Relaxed point defects in MgGeN2 (Pna21)

Each is one defect in a periodic cell, named by the atoms that it adds and removes. Nearby atoms may have rearranged, and its site needn't be the most stable one. Unless it was free, the lattice is the bulk crystal's, which may come from another functional.

One N vacancy (Ge16Mg16N31, charge -3, atomic moments summing to 0.9 μB), loosely relaxed in r2SCAN+rVV10:
63
Lattice="-5.4864 -6.5969 5.16 5.4864 -6.5969 5.16 -5.4864 6.5969 5.16" pbc="T T T"
N 0.528 -2.36 2.048
Ge -0.425 -0.828 2.583
N -3.074 -2.58 4.419
N -0.348 -0.717 4.455
N -3.289 -5.625 4.648
N 2.212 -5.64 4.623
N -0.513 -4.202 4.596
N -3.274 0.913 4.622
Mg 0.461 -2.473 5.148
Mg -5.036 4.115 5.126
Ge 0.399 -5.762 5.15
Ge -5.076 -5.719 5.187
Ge -2.3 -4.113 5.192
Ge 3.156 -4.112 5.165
Mg -2.291 -0.84 5.195
Ge -5.078 0.803 5.191
Ge -2.343 2.449 5.17
Mg -4.996 -2.456 5.259
N 0.389 -5.87 7.035
N -2.252 -4.061 7.027
N 3.069 -4.009 7.032
N -5.203 0.702 7.028
N -2.443 2.565 7.044
N -5.176 -5.868 7.053
N 0.531 -8.953 7.151
N -2.221 -7.529 7.178
N 3.281 -7.53 7.167
N 0.542 -2.362 7.225
N -2.141 -0.925 7.238
Ge -3.39 -2.532 7.615
Ge -5.868 -1.111 7.642
Ge -3.161 -9.055 7.741
Ge 2.324 -9.062 7.714
Ge -0.408 -7.414 7.707
Mg 2.312 -5.784 7.703
Mg -3.2 -5.733 7.682
Mg -0.411 -4.108 7.736
Mg -5.894 -3.985 7.693
Ge -0.389 -0.808 7.745
Mg -3.263 0.735 7.7
Mg -5.951 2.456 7.692
N -3.086 -9.154 9.613
N -0.34 -7.324 9.573
N -8.584 -2.602 9.624
N -3.043 -2.589 9.601
N -5.849 -0.681 9.623
N -0.294 -0.689 9.629
N -0.547 -10.808 9.754
N -3.27 -5.671 9.77
N -6.038 -4.243 9.798
N -0.515 -4.246 9.798
Mg -5.009 -2.453 10.184
Mg -7.769 -0.801 10.227
Mg -2.276 -0.821 10.202
Ge -5.065 -5.758 10.322
Ge -2.327 -4.116 10.305
Mg -2.257 -7.405 10.353
N -5.131 -5.833 12.187
N -2.399 -4.015 12.185
N -2.356 -7.448 12.419
Mg -5.966 -4.091 12.838
Ge -3.149 -9.029 12.904
Mg -3.222 -5.732 12.901

One N vacancy (Ge16Mg16N31, charge +2, atomic moments summing to 0.5 μB), loosely relaxed in r2SCAN+rVV10:
63
Lattice="-5.4864 -6.5969 5.16 5.4864 -6.5969 5.16 -5.4864 6.5969 5.16" pbc="T T T"
N 0.545 -2.362 2.047
Ge -0.402 -0.841 2.582
N -3.041 -2.57 4.449
N -0.336 -0.706 4.443
N -3.278 -5.658 4.615
N 2.212 -5.653 4.628
N -0.539 -4.244 4.623
N -3.282 0.949 4.621
Mg -5.025 -2.492 4.752
Ge -2.331 -4.135 5.136
Mg 0.463 -2.476 5.106
Mg -2.271 -0.793 5.11
Ge -5.073 0.852 5.136
Mg -5.026 4.118 5.132
Ge -5.068 -5.775 5.159
Ge 0.432 -5.744 5.168
Ge 3.15 -4.118 5.164
Ge -2.341 2.48 5.163
N -5.135 -5.895 7.02
N 0.331 -5.874 7.024
N -2.437 -4.019 7.019
N 3.09 -4.004 7.033
N -5.133 0.715 7.019
N -2.41 2.583 7.025
N -2.207 -7.533 7.206
N 3.291 -7.524 7.198
N 0.531 -2.365 7.192
N -2.204 -0.917 7.196
N 0.535 -8.964 7.296
Ge -3.151 -9.067 7.744
Ge 2.368 -9.051 7.733
Ge -0.429 -7.404 7.738
Mg -3.212 -5.803 7.713
Mg 2.274 -5.788 7.699
Mg -6.013 -4.244 7.746
Mg -0.448 -4.112 7.704
Ge -0.383 -0.83 7.744
Mg -3.195 0.828 7.713
Mg -5.945 2.511 7.702
Ge -3.013 -2.461 7.786
Ge -5.992 -0.688 7.799
N -3.075 -9.177 9.608
N -0.352 -7.283 9.613
N -8.573 -2.573 9.611
N -3.101 -2.573 9.621
N -5.823 -0.724 9.627
N -0.337 -0.717 9.601
N -0.535 -10.836 9.81
N -3.285 -5.659 9.787
N -6.016 -4.21 9.792
N -0.549 -4.221 9.784
Mg -2.291 -7.411 10.265
Ge -5.076 -5.765 10.314
Ge -2.336 -4.15 10.326
Mg -7.795 -0.816 10.302
Mg -2.269 -0.789 10.29
Mg -5.034 -2.484 10.362
N -5.155 -5.885 12.178
N -2.402 -4.012 12.184
N -2.218 -7.552 12.352
Ge -3.176 -9.084 12.917
Mg -3.228 -5.76 12.858
Mg -5.973 -4.141 12.851

One N vacancy (Ge16Mg16N31, charge -2, atomic moments summing to 0.4 μB), relaxed in r2SCAN+rVV10:
63
Lattice="-5.4864 -6.5969 5.16 5.4864 -6.5969 5.16 -5.4864 6.5969 5.16" pbc="T T T"
N 0.527 -2.342 2.05
Ge -0.41 -0.799 2.586
N -3.054 -2.579 4.434
N -0.339 -0.706 4.454
N -3.29 -5.631 4.645
N 2.231 -5.634 4.621
N -0.507 -4.211 4.581
N -3.263 0.921 4.628
Ge 0.413 -5.762 5.137
Mg 0.457 -2.476 5.131
Mg -5.044 4.125 5.134
Ge -5.074 -5.726 5.182
Ge -2.286 -4.129 5.177
Ge 3.159 -4.099 5.169
Mg -4.989 -2.419 5.16
Mg -2.276 -0.829 5.172
Ge -5.065 0.791 5.19
Ge -2.335 2.469 5.16
N 0.409 -5.874 7.021
N -2.24 -4.111 7.025
N 3.089 -3.975 7.036
N -5.183 0.612 7.035
N -2.441 2.565 7.037
N -5.165 -5.817 7.054
N 0.552 -8.956 7.169
N -2.205 -7.54 7.167
N 3.295 -7.519 7.184
N 0.499 -2.373 7.218
N -2.221 -0.988 7.234
Ge -5.994 -1.097 7.642
Ge -3.158 -9.054 7.736
Ge 2.349 -9.059 7.724
Ge -0.396 -7.411 7.694
Mg -3.185 -5.778 7.691
Mg 2.329 -5.766 7.704
Mg -5.886 -3.915 7.693
Ge -3.288 -2.613 7.654
Ge -0.443 -0.833 7.745
Mg -3.247 0.747 7.702
Mg -5.938 2.426 7.674
Mg -0.399 -4.138 7.754
N -3.084 -9.152 9.608
N -0.353 -7.305 9.558
N -8.598 -2.591 9.619
N -3.009 -2.592 9.614
N -5.829 -0.69 9.598
N -0.318 -0.683 9.621
N -0.522 -10.781 9.802
N -3.281 -5.661 9.778
N -0.504 -4.254 9.831
N -6.022 -4.213 9.78
Mg -4.987 -2.446 10.21
Mg -7.758 -0.803 10.223
Mg -2.276 -0.813 10.242
Mg -2.274 -7.398 10.338
Ge -5.078 -5.746 10.321
Ge -2.318 -4.13 10.328
N -5.209 -5.849 12.189
N -2.402 -4.027 12.201
N -2.415 -7.434 12.405
Ge -3.192 -9.025 12.905
Mg -3.281 -5.724 12.899
Mg -5.975 -4.079 12.861

One Ge vacancy (Ge15Mg16N32, charge -3, atomic moments summing to 0.7 μB), loosely relaxed in r2SCAN+rVV10:
63
Lattice="-5.4864 -6.5969 5.16 5.4864 -6.5969 5.16 -5.4864 6.5969 5.16" pbc="T T T"
N 0.524 -2.402 2.03
Ge -0.421 -0.863 2.555
N -3.054 -2.575 4.431
N -0.374 -0.717 4.439
N 2.188 -5.646 4.637
N -0.476 -4.188 4.637
N -3.289 0.94 4.602
N -3.074 -5.686 4.673
Ge -2.315 -4.161 5.147
Ge 3.163 -4.077 5.137
Mg -5.002 -2.519 5.123
Mg 0.436 -2.45 5.131
Mg -2.293 -0.81 5.113
Ge -2.315 2.462 5.143
Mg -5.028 4.138 5.11
Ge 0.401 -5.753 5.155
Ge -5.077 0.831 5.159
N 0.315 -5.894 7.033
N -2.365 -3.959 7.034
N 3.018 -4.013 7.029
N -5.146 0.721 7.031
N -2.398 2.567 7.017
N 0.534 -8.99 7.188
N -2.188 -7.577 7.206
N 3.26 -7.553 7.198
N -5.146 -5.887 7.231
N 0.55 -2.354 7.161
N -4.939 -2.334 7.205
N -2.233 -0.912 7.163
Mg -3.182 -5.774 7.527
Mg -5.967 -4.105 7.517
Ge -3.167 -9.084 7.748
Ge 2.326 -9.09 7.73
Ge -0.406 -7.463 7.745
Mg 2.278 -5.79 7.671
Mg -0.442 -4.083 7.699
Ge -3.142 -2.438 7.749
Ge -5.907 -0.827 7.746
Mg -3.197 0.814 7.727
Mg -5.974 2.468 7.721
Ge -0.422 -0.835 7.813
N -3.176 -9.133 9.599
N -0.322 -7.316 9.613
N -8.559 -2.592 9.608
N -3.111 -2.582 9.62
N -0.394 -0.866 9.58
N -5.801 -0.733 9.611
N -3.273 -5.664 9.713
N -6.03 -4.242 9.711
N -0.621 -10.654 9.818
N -0.536 -4.248 9.783
Mg -2.289 -7.415 10.259
Ge -5.073 -5.768 10.282
Ge -2.345 -4.138 10.297
Mg -5.038 -2.511 10.268
Mg -7.783 -0.814 10.286
Mg -2.21 -0.771 10.269
N -5.158 -5.886 12.149
N -2.424 -4.049 12.173
N -2.211 -7.526 12.351
Ge -3.174 -9.057 12.894
Mg -3.279 -5.797 13.009
Mg -5.942 -4.177 13.002

One interstitial N atom (Ge16Mg16N33, charge +1), loosely relaxed in r2SCAN+rVV10:
65
Lattice="-5.4864 -6.5969 5.16 5.4864 -6.5969 5.16 -5.4864 6.5969 5.16" pbc="T T T"
N 0.539 -2.4 2.032
Ge -0.503 -1.058 2.728
N -3.234 -5.667 4.507
N -3.116 -2.601 4.453
N 2.202 -5.68 4.639
N -0.539 -4.248 4.617
N -0.39 -0.81 4.564
N -3.295 0.925 4.612
Ge -2.331 -4.134 5.141
Ge 3.148 -4.143 5.132
Mg -5.056 -2.515 5.133
Mg -5.026 4.103 5.106
Ge 0.404 -5.774 5.168
Mg 0.47 -2.546 5.178
Mg -2.347 -0.834 5.159
Ge -5.088 0.818 5.153
Ge -2.373 2.453 5.17
N -4.97 -5.293 6.561
N 0.336 -5.885 7.034
N -2.371 -4.017 7.018
N 3.136 -4.033 7.013
N -5.147 0.72 7.019
N -2.46 2.574 7.024
N 0.529 -8.941 7.177
N 3.268 -7.556 7.215
N -2.229 -7.531 7.205
N 0.561 -2.402 7.217
N -4.937 -2.322 7.213
N -2.223 -0.946 7.211
N -5.228 -5.935 7.606
Ge -0.414 -7.429 7.742
Mg 2.284 -5.786 7.697
Mg -0.437 -4.12 7.711
Ge -3.15 -2.479 7.735
Ge -0.426 -0.886 7.685
Ge -5.889 -0.809 7.745
Mg -3.213 0.804 7.721
Mg -5.947 2.449 7.704
Ge -3.156 -9.075 7.755
Ge 2.292 -9.086 7.751
Mg -3.025 -5.749 7.833
Mg -5.974 -3.929 7.854
N -0.595 -10.794 9.603
N -3.103 -9.189 9.615
N -0.347 -7.329 9.605
N -8.566 -2.592 9.599
N -3.086 -2.597 9.603
N -5.832 -0.715 9.611
N -0.35 -0.743 9.565
N -0.547 -4.246 9.78
Ge 0.417 -12.318 9.903
N -3.278 -5.684 9.862
N -6.035 -4.227 9.891
Mg -2.273 -7.45 10.295
Ge -5.101 -5.806 10.319
Ge -2.328 -4.12 10.337
Mg -5.012 -2.457 10.29
Mg -7.773 -0.822 10.267
Mg -2.28 -0.829 10.279
N -5.151 -5.916 12.198
N -2.398 -3.999 12.192
N -2.185 -7.567 12.352
Mg -3.164 -5.807 12.745
Mg -5.981 -4.092 12.698
Ge -3.133 -9.085 12.893

One interstitial N atom (Ge16Mg16N33, charge +3), loosely relaxed in r2SCAN+rVV10:
65
Lattice="-5.4864 -6.5969 5.16 5.4864 -6.5969 5.16 -5.4864 6.5969 5.16" pbc="T T T"
N 0.543 -2.346 2.056
Ge -0.418 -0.862 2.614
N -3.087 -2.571 4.475
N -0.362 -0.707 4.459
N 2.217 -5.657 4.645
N -0.423 -4.167 4.634
N -3.301 0.948 4.635
N -2.622 -5.775 4.906
Mg -2.312 -0.745 5.13
Ge 0.444 -5.763 5.21
Ge 3.087 -4.1 5.196
Mg -5.019 -2.487 5.182
Mg 0.555 -2.381 5.168
Ge -5.07 0.831 5.21
Ge -2.365 2.45 5.176
Mg -5.024 4.108 5.155
Ge -5.526 -5.799 5.288
Ge -2.012 -3.703 5.352
N 3.063 -4.011 7.047
N -2.412 2.601 7.037
N -5.144 -5.867 7.054
N 0.334 -5.863 7.056
N -2.369 -3.982 7.102
N -5.148 0.725 7.069
N 0.55 -8.951 7.236
N 3.286 -7.525 7.225
N -4.958 -2.358 7.249
N 0.53 -2.337 7.241
N -2.231 -0.938 7.205
N -2.196 -7.519 7.317
Ge 2.344 -9.06 7.744
Mg 2.279 -5.777 7.732
Mg -5.979 -4.07 7.744
Ge -0.448 -0.822 7.724
Mg -3.204 0.832 7.719
Mg -5.932 2.497 7.697
Ge -3.169 -9.075 7.769
Ge -0.367 -7.413 7.799
Mg -3.186 -5.77 7.786
Mg -0.393 -4.107 7.802
Ge -3.184 -2.425 7.791
Ge -5.898 -0.816 7.753
N -8.936 0.697 9.289
N -3.068 -9.164 9.619
N -0.284 -7.32 9.648
N -8.594 -2.599 9.615
N -3.086 -2.59 9.631
N -5.797 -0.704 9.631
N -0.4 -0.748 9.619
N -0.571 -10.803 9.793
N -6.057 -4.203 9.793
N -0.526 -4.235 9.837
N -3.286 -5.667 9.912
Mg -2.213 -7.443 10.23
Ge -5.148 -5.739 10.306
Ge -2.304 -4.099 10.339
Mg -4.983 -2.52 10.311
Mg -2.375 -0.848 10.321
Mg -7.529 -1.199 10.496
N -5.24 -5.869 12.166
N -2.391 -4.002 12.22
N -2.19 -7.556 12.349
Mg -3.236 -5.829 12.282
Ge -3.157 -9.054 12.92
Mg -5.962 -4.095 12.86

One interstitial N atom (Ge16Mg16N33, charge -3), loosely relaxed in r2SCAN+rVV10:
65
Lattice="-5.4864 -6.5969 5.16 5.4864 -6.5969 5.16 -5.4864 6.5969 5.16" pbc="T T T"
N 0.54 -2.349 2.031
Ge -0.428 -0.845 2.581
N -3.076 -2.592 4.321
N -0.378 -0.756 4.466
N -3.215 -5.65 4.611
N 2.215 -5.654 4.551
N -0.509 -4.159 4.647
N -3.315 0.956 4.584
Ge 0.418 -5.739 5.102
Ge 3.188 -4.158 5.119
Ge -2.321 -4.08 5.122
Mg -4.974 4.049 5.109
Ge -5.003 -5.74 5.181
Mg 0.494 -2.464 5.173
Mg -4.973 -2.405 5.205
Ge -5.1 0.772 5.22
Ge -2.358 2.41 5.213
Mg -2.409 -0.839 5.287
N -4.143 -1.052 6.471
N -5.118 -5.918 7.044
N 0.285 -5.854 6.973
N 3.057 -4.126 6.988
N -2.442 -3.942 6.969
N -5.467 0.938 7.04
N 0.496 -8.941 7.066
N 3.28 -7.501 7.132
N -2.447 2.531 7.075
N -2.249 -7.544 7.154
N 0.664 -2.395 7.234
N -1.921 -0.899 7.35
Ge 2.281 -9.031 7.633
Ge -3.284 -2.356 7.644
Ge -5.725 -0.924 7.618
Mg -3.343 0.662 7.577
Ge -3.162 -9.083 7.738
Ge -0.441 -7.429 7.66
Mg 2.194 -5.824 7.692
Mg -3.191 -5.731 7.679
Mg -0.495 -4.064 7.658
Ge -0.206 -0.836 7.82
Mg -6.034 2.633 7.752
Mg -6.095 -4.38 7.875
N -5.18 -2.74 7.866
N -0.386 -7.312 9.502
N -5.807 -0.643 9.545
N -3.067 -9.184 9.606
N -8.487 -2.61 9.607
N -3.002 -2.539 9.572
N -0.523 -4.256 9.706
N -0.181 -0.726 9.688
N -0.482 -10.813 9.765
N -3.269 -5.663 9.754
N -6.063 -4.387 9.967
Mg -5.041 -2.536 9.992
Mg -2.205 -0.795 10.15
Mg -7.715 -0.818 10.23
Mg -2.258 -7.409 10.257
Ge -2.304 -4.09 10.258
Ge -5.035 -5.851 10.388
N -2.426 -3.956 12.121
N -4.934 -5.9 12.249
N -2.119 -7.606 12.31
Mg -2.981 -5.792 12.832
Mg -5.911 -4.147 12.786
Ge -3.031 -9.121 12.884

One interstitial N atom (Ge16Mg16N33, charge +2, atomic moments summing to 0.7 μB), loosely relaxed in r2SCAN+rVV10:
65
Lattice="-5.4864 -6.5969 5.16 5.4864 -6.5969 5.16 -5.4864 6.5969 5.16" pbc="T T T"
N 0.543 -2.342 2.054
N -2.206 -0.933 2.083
Ge -0.413 -0.845 2.605
N -3.074 -2.591 4.484
N -0.358 -0.708 4.458
N 2.216 -5.647 4.648
N -0.421 -4.164 4.644
N -3.285 0.949 4.639
N -2.687 -5.679 4.824
Mg -2.305 -0.768 5.132
Ge -5.47 -5.785 5.231
Ge 0.443 -5.766 5.198
Ge 3.086 -4.088 5.19
Mg -5.016 -2.494 5.165
Mg 0.537 -2.394 5.167
Ge -5.06 0.83 5.202
Ge -2.352 2.462 5.181
Mg -5.026 4.118 5.151
Ge -2.067 -3.822 5.341
N -5.145 -5.867 7.03
N -2.411 2.602 7.043
N 0.347 -5.869 7.052
N -2.351 -3.986 7.128
N 3.062 -4.005 7.05
N -5.134 0.72 7.063
N 0.554 -8.963 7.246
N -4.937 -2.374 7.228
N 0.545 -2.333 7.246
N -7.646 -0.963 7.192
N -2.223 -0.935 7.208
N -2.187 -7.514 7.254
Mg 2.286 -5.774 7.735
Mg -5.971 -4.081 7.733
Ge -0.444 -0.828 7.742
Mg -3.195 0.83 7.726
Mg -5.919 2.493 7.709
Ge -3.159 -9.055 7.753
Ge 2.346 -9.071 7.759
Ge -0.372 -7.417 7.779
Mg -3.189 -5.772 7.772
Mg -0.388 -4.107 7.792
Ge -3.166 -2.436 7.792
Ge -5.867 -0.832 7.753
N -9.183 0.699 9.391
N -3.077 -9.145 9.612
N -0.288 -7.319 9.634
N -8.576 -2.58 9.629
N -3.089 -2.601 9.641
N -0.459 -0.762 9.633
N -5.731 -0.734 9.624
N -0.604 -10.789 9.791
N -6.043 -4.215 9.794
N -0.521 -4.236 9.836
N -3.278 -5.675 9.897
Mg -2.213 -7.439 10.258
Ge -5.128 -5.749 10.315
Ge -2.304 -4.111 10.348
Mg -4.989 -2.524 10.323
Mg -2.392 -0.844 10.337
Mg -7.552 -1.057 10.389
N -5.22 -5.87 12.182
N -2.385 -4.012 12.226
Mg -3.21 -5.844 12.415
Ge -3.142 -9.045 12.927
Mg -5.965 -4.096 12.869

One interstitial Ge atom (Ge17Mg16N32, charge +4), loosely relaxed in r2SCAN+rVV10:
65
Lattice="-5.4864 -6.5969 5.16 5.4864 -6.5969 5.16 -5.4864 6.5969 5.16" pbc="T T T"
N 0.464 -2.38 1.98
N -2.247 -0.951 2.114
Ge -0.438 -0.845 2.574
N -0.304 -0.801 4.424
N -3.16 -2.593 4.547
N -0.504 -4.2 4.636
N -3.224 -5.658 4.699
N 2.277 -5.629 4.691
N -3.245 0.924 4.701
Mg -5.043 4.114 5.064
Ge -5.003 -5.748 5.224
Ge 0.464 -5.717 5.162
Ge -2.266 -4.16 5.231
Mg 0.524 -2.498 5.207
Mg -2.204 -0.799 5.169
Ge -2.33 2.474 5.2
Ge 3.136 -4.13 5.344
Ge -4.854 -2.467 5.339
Ge -5.017 0.82 5.254
N 0.407 -5.816 7.046
N -5.146 -5.889 7.077
N -2.362 -4.016 7.073
N -5.085 0.722 7.098
N -2.292 2.65 7.117
N 3.134 -4.004 7.167
N -4.863 -2.337 7.211
N -2.147 -0.923 7.235
N 0.491 -8.967 7.263
N -2.159 -7.56 7.302
N 0.58 -2.397 7.304
N -7.633 -0.95 7.262
Ge -3.308 -9.046 7.692
Ge -0.336 -7.314 7.68
Mg -3.176 -5.784 7.709
Mg -5.977 2.476 7.71
Ge 2.31 -9.075 7.768
Mg 2.325 -5.773 7.788
Mg -5.897 -4.136 7.819
Mg -0.432 -4.113 7.773
Ge -3.017 -2.456 7.801
Ge -5.874 -0.779 7.807
Ge -0.358 -0.843 7.777
Mg -3.117 0.838 7.766
Mg -1.146 -9.395 8.621
N -2.984 -9.175 9.609
N -3.014 -2.576 9.647
N -0.319 -0.629 9.635
N -0.223 -7.501 9.683
N -8.533 -2.568 9.697
N -5.765 -0.69 9.656
N -3.209 -5.676 9.759
N -0.527 -4.323 9.837
N -5.947 -4.26 9.946
N -0.415 -10.643 10.001
Ge -4.971 -5.907 10.257
Mg -4.939 -2.419 10.266
Mg -7.718 -0.817 10.344
Mg -2.242 -0.797 10.34
Mg -2.269 -7.375 10.373
Ge -2.321 -4.153 10.362
N -4.995 -6.038 12.125
Mg -5.734 -4.262 12.089
N -2.454 -4.027 12.238
Mg -3.158 -5.815 12.948
Ge -3.12 -9.047 12.995

One interstitial Ge atom (Ge17Mg16N32, charge +2), loosely relaxed in r2SCAN+rVV10:
65
Lattice="-5.4864 -6.5969 5.16 5.4864 -6.5969 5.16 -5.4864 6.5969 5.16" pbc="T T T"
N 0.533 -2.339 2.108
Ge -0.421 -0.727 2.505
N -0.609 -4.41 4.35
Mg 0.424 -2.589 4.263
N -0.345 -0.643 4.364
N -3.108 -2.601 4.452
N -3.336 -5.697 4.626
N 2.195 -5.657 4.614
N -3.317 0.979 4.57
Mg -2.322 -0.744 4.928
Ge -2.345 -4.202 5.012
Ge 0.389 -5.791 5.1
Ge 3.12 -4.106 5.141
Mg -5.054 -2.474 5.107
Mg -5.023 4.152 5.104
Ge -5.102 -5.654 5.225
Ge -5.058 0.755 5.198
Ge -2.334 2.465 5.163
Ge -0.851 -2.451 6.29
N 0.314 -5.861 6.981
N 3.033 -3.987 7.011
N -2.231 -3.932 6.982
N -5.081 0.599 7.034
N -2.403 2.557 7.019
N -5.111 -5.774 7.063
N 0.538 -8.937 7.198
N -2.192 -7.503 7.17
N 3.254 -7.506 7.244
N -4.958 -2.405 7.189
N -2.104 -1.023 7.17
Mg -5.979 2.388 7.406
Ge 2.312 -9.055 7.746
Ge -3.081 -9.049 7.67
Ge -0.406 -7.419 7.71
Mg -3.17 -5.763 7.689
Mg 2.248 -5.754 7.65
Mg -6.007 -4.091 7.747
N 0.426 -2.355 7.74
Mg -3.181 0.799 7.705
Ge -3.22 -2.491 7.784
Ge -5.91 -0.877 7.758
Mg -0.402 -4.308 8.031
Ge -0.393 -0.635 8.004
N -3.071 -9.169 9.549
N -0.362 -7.311 9.577
N -8.54 -2.572 9.648
N -3.081 -2.583 9.615
N -5.813 -0.777 9.609
N -0.573 -10.79 9.765
N -3.285 -5.658 9.772
N -6.028 -4.236 9.814
N -0.42 -0.615 9.811
N -0.545 -4.26 10.035
Mg -2.309 -7.424 10.274
Ge -5.078 -5.763 10.311
Mg -5.037 -2.508 10.306
Mg -7.749 -0.81 10.27
Ge -2.387 -4.141 10.36
Mg -2.37 -0.804 10.357
N -5.136 -5.869 12.207
N -2.485 -4.013 12.201
N -2.227 -7.545 12.363
Mg -5.938 -4.079 12.848
Mg -3.199 -5.794 12.865
Ge -3.15 -9.063 12.952

One interstitial Ge atom (Ge17Mg16N32, charge +3, atomic moments summing to 0.8 μB), loosely relaxed in r2SCAN+rVV10:
65
Lattice="-5.4864 -6.5969 5.16 5.4864 -6.5969 5.16 -5.4864 6.5969 5.16" pbc="T T T"
N 0.496 -2.362 2.018
N -2.227 -0.939 2.112
Ge -0.416 -0.82 2.582
N -0.28 -0.762 4.434
N 2.198 -5.698 4.648
N -0.529 -4.201 4.624
N -3.106 -2.548 4.572
N -3.244 -5.653 4.692
N -3.243 0.94 4.692
Ge 0.418 -5.732 5.145
Mg -4.99 4.087 5.107
Ge -5.046 -5.817 5.169
Ge -2.284 -4.153 5.24
Ge 3.137 -4.238 5.242
Mg 0.53 -2.5 5.165
Mg -2.18 -0.768 5.176
Ge -5.029 0.874 5.232
Ge -2.294 2.475 5.202
Ge -4.83 -2.414 5.364
N -5.139 -5.873 7.037
N 0.422 -5.779 7.022
N -2.358 -4.011 7.09
N 3.187 -4.022 7.078
N -5.102 0.734 7.085
N -2.334 2.631 7.09
N 0.612 -2.418 7.241
N -4.817 -2.299 7.247
N -2.121 -0.928 7.241
N 0.482 -8.953 7.316
N -2.156 -7.55 7.286
N -7.625 -0.95 7.26
Ge -3.259 -9.06 7.701
Ge -0.334 -7.262 7.665
Mg -3.182 -5.78 7.719
Mg -3.139 0.821 7.745
Mg -5.969 2.494 7.711
Ge 2.312 -9.051 7.791
Mg 2.343 -5.755 7.773
Mg -5.872 -4.118 7.802
Mg -0.423 -4.093 7.772
Ge -3.004 -2.447 7.833
Ge -0.327 -0.889 7.774
Ge -5.869 -0.775 7.817
Mg -1.069 -9.223 8.84
N -0.62 -11.036 9.604
N -2.968 -9.191 9.615
N -0.271 -7.318 9.631
N -8.512 -2.591 9.646
N -0.295 -0.762 9.635
N -3.054 -2.572 9.676
N -5.802 -0.718 9.668
N -3.218 -5.647 9.777
N -0.528 -4.249 9.844
N -5.949 -4.253 9.92
Ge -4.985 -5.844 10.296
Mg -4.983 -2.459 10.345
Mg -7.749 -0.826 10.329
Mg -2.239 -0.817 10.333
Mg -2.293 -7.342 10.395
Ge -2.32 -4.125 10.379
N -4.981 -6.05 12.145
N -2.447 -4.008 12.258
Mg -5.808 -4.341 12.492
Ge -3.092 -9.082 12.941
Mg -3.136 -5.811 12.949

N in place of one Mg atom (Ge16Mg15N33, charge +1), loosely relaxed in r2SCAN+rVV10:
64
Lattice="-5.4864 -6.5969 5.16 5.4864 -6.5969 5.16 -5.4864 6.5969 5.16" pbc="T T T"
N 0.539 -2.362 2.045
Ge -0.397 -0.821 2.58
N -3.031 -2.576 4.446
N -0.318 -0.743 4.441
N -3.262 -5.664 4.618
N 2.214 -5.662 4.629
N -0.547 -4.291 4.597
N -3.33 0.942 4.65
Mg -4.997 -2.512 4.996
Ge -5.077 -5.769 5.146
Ge 3.198 -4.106 5.15
Mg 0.451 -2.483 5.114
Mg -2.264 -0.792 5.112
Mg -5.05 4.11 5.131
Ge -2.348 -4.13 5.172
Ge -5.107 0.866 5.162
Ge -2.344 2.466 5.165
Ge 0.524 -5.574 5.309
N -5.144 -5.875 7.007
N -2.402 -4.017 7.024
N 3.094 -4.011 7.011
N -2.425 2.585 7.03
N 0.341 -5.854 7.099
N -4.918 -2.405 7.112
N -5.161 0.704 7.066
N -2.208 -7.519 7.22
N 3.293 -7.512 7.21
N 0.528 -2.372 7.195
N -2.202 -0.921 7.181
N 0.53 -8.912 7.36
Ge -5.901 -0.916 7.396
Ge -3.16 -9.069 7.745
Ge 2.345 -9.036 7.734
Mg -3.224 -5.764 7.713
Mg -5.93 -4.115 7.728
Ge -3.126 -2.454 7.73
Ge -0.413 -0.822 7.734
Mg -3.194 0.813 7.694
Mg -5.973 2.493 7.669
Ge -0.436 -7.414 7.806
Mg 2.328 -5.773 7.754
Mg -0.5 -4.077 7.778
N -3.089 -9.184 9.612
N -8.583 -2.582 9.604
N -3.01 -2.525 9.562
N -0.325 -0.718 9.599
N -0.53 -10.851 9.723
N -0.396 -7.291 9.679
N -6.124 -4.351 9.719
N -3.316 -5.634 9.781
N -0.585 -4.221 9.834
N -5.644 -0.951 9.773
N -5.218 -1.967 10.183
Mg -2.363 -7.384 10.261
Ge -5.108 -5.76 10.313
Ge -2.414 -4.089 10.323
Mg -7.898 -0.84 10.342
Mg -2.26 -0.814 10.302
N -5.143 -5.887 12.18
N -2.432 -3.995 12.186
N -2.224 -7.531 12.404
Mg -5.94 -4.093 12.761
Ge -3.178 -9.099 12.906
Mg -3.224 -5.751 12.861

N in place of one Mg atom (Ge16Mg15N33, charge +3), loosely relaxed in r2SCAN+rVV10:
64
Lattice="-5.4864 -6.5969 5.16 5.4864 -6.5969 5.16 -5.4864 6.5969 5.16" pbc="T T T"
N 0.524 -2.376 2.072
Ge -0.39 -0.825 2.588
N -3.139 -2.579 4.386
N -0.382 -0.765 4.449
N 2.212 -5.611 4.61
N -0.59 -4.313 4.606
N -3.262 -5.691 4.684
N -3.35 0.944 4.657
Ge -5.085 -5.771 5.148
Ge 3.198 -4.078 5.139
Mg -5.071 -2.518 5.076
Mg 0.456 -2.502 5.103
Mg -2.318 -0.802 5.134
Ge 0.498 -5.653 5.247
Ge -2.382 -4.134 5.17
Ge -5.126 0.826 5.154
Ge -2.338 2.464 5.166
Mg -5.022 4.106 5.16
N -5.185 -5.868 7.01
N 3.113 -4.009 7.002
N -5.172 0.66 7.048
N -2.424 2.605 7.032
N 0.354 -5.796 7.072
N -2.438 -3.966 7.071
N -4.985 -2.423 7.13
N -2.231 -7.525 7.157
N 3.299 -7.503 7.167
N 0.538 -2.382 7.181
N -7.664 -0.939 7.326
N -2.232 -0.936 7.274
Ge 2.464 -9.041 7.699
Ge -0.503 -7.286 7.686
Mg -3.252 -5.77 7.667
Ge -3.244 -2.418 7.668
Ge -5.86 -0.924 7.685
Ge -0.394 -0.863 7.743
Mg -3.213 0.848 7.689
Mg -5.943 2.452 7.687
Ge -3.168 -9.062 7.753
Mg 2.321 -5.748 7.75
Mg -5.962 -4.134 7.796
Mg -0.502 -4.05 7.758
N -0.357 -7.343 9.534
N -3.079 -9.147 9.616
N -8.594 -2.61 9.603
N -0.326 -0.743 9.603
N -0.522 -10.845 9.661
N -3.34 -5.657 9.758
N -6.07 -4.3 9.822
N -0.661 -4.201 9.835
N -3.509 -2.42 9.786
N -5.468 -0.999 9.794
Mg -2.307 -7.401 10.319
Ge -5.146 -5.799 10.316
Mg -7.758 -0.894 10.26
Mg -2.217 -0.68 10.279
Ge -2.443 -4.206 10.405
N -4.612 -1.884 10.435
N -4.781 -2.089 11.78
N -5.126 -5.938 12.181
N -2.445 -4.052 12.232
Mg -5.972 -4.185 12.704
Ge -3.167 -9.107 12.91
Mg -3.232 -5.815 12.937
